Relaxed structures: WSi2N4 on PtSeTe

In the stack, the two sheets are strained by up to about 3% to share a cell.

The stack (N28Pt4Se4Si14Te4W7), relaxed in r2SCAN+rVV10:
61
Lattice="7.6625 0 0 -3.8313 6.6359 0 0 0 27.2543" pbc="T T F"
Se 0 2.212 7
Se 3.83 2.212 7
Se -1.916 5.531 7
Se 1.917 5.529 7
Pt 0 0 8.309
Pt 3.831 0 8.308
Pt -1.916 3.318 8.308
Pt 1.916 3.318 8.309
Te 1.918 1.104 9.726
Te 5.747 1.108 9.727
Te -0.003 4.423 9.723
Te 3.832 4.426 9.726
N 3.596 0.802 13.284
N 0.855 1.751 13.288
N 5.783 2.7 13.285
N 3.044 3.643 13.289
N 0.311 4.595 13.297
N -2.426 5.542 13.284
N 2.5 6.488 13.287
Si 1.952 0.487 13.776
Si -0.786 1.434 13.779
Si 4.141 2.382 13.779
Si 1.404 3.33 13.782
Si -1.332 4.279 13.78
Si 3.595 5.224 13.778
Si 0.858 6.174 13.781
N 1.952 0.487 15.512
N -0.785 1.434 15.513
N 4.142 2.382 15.513
N 1.405 3.329 15.515
N -1.332 4.278 15.514
N 3.594 5.225 15.512
N 0.858 6.175 15.514
W 0.31 0.17 16.769
W 5.236 1.118 16.77
W 2.499 2.066 16.77
W -0.237 3.014 16.77
W 4.688 3.962 16.77
W 1.952 4.91 16.77
W -0.785 5.858 16.77
N 1.951 0.486 18.026
N -0.784 1.434 18.026
N 4.141 2.382 18.026
N 1.405 3.33 18.026
N -1.332 4.278 18.026
N 3.594 5.226 18.026
N 0.857 6.174 18.026
Si 1.952 0.486 19.762
Si -0.785 1.434 19.762
Si 4.141 2.382 19.762
Si 1.404 3.33 19.762
Si -1.332 4.277 19.762
Si 3.594 5.226 19.762
Si 0.857 6.175 19.762
N 3.593 0.802 20.252
N 0.857 1.75 20.253
N 5.783 2.698 20.252
N 3.046 3.646 20.252
N 0.31 4.594 20.252
N -2.427 5.542 20.252
N 2.499 6.49 20.252
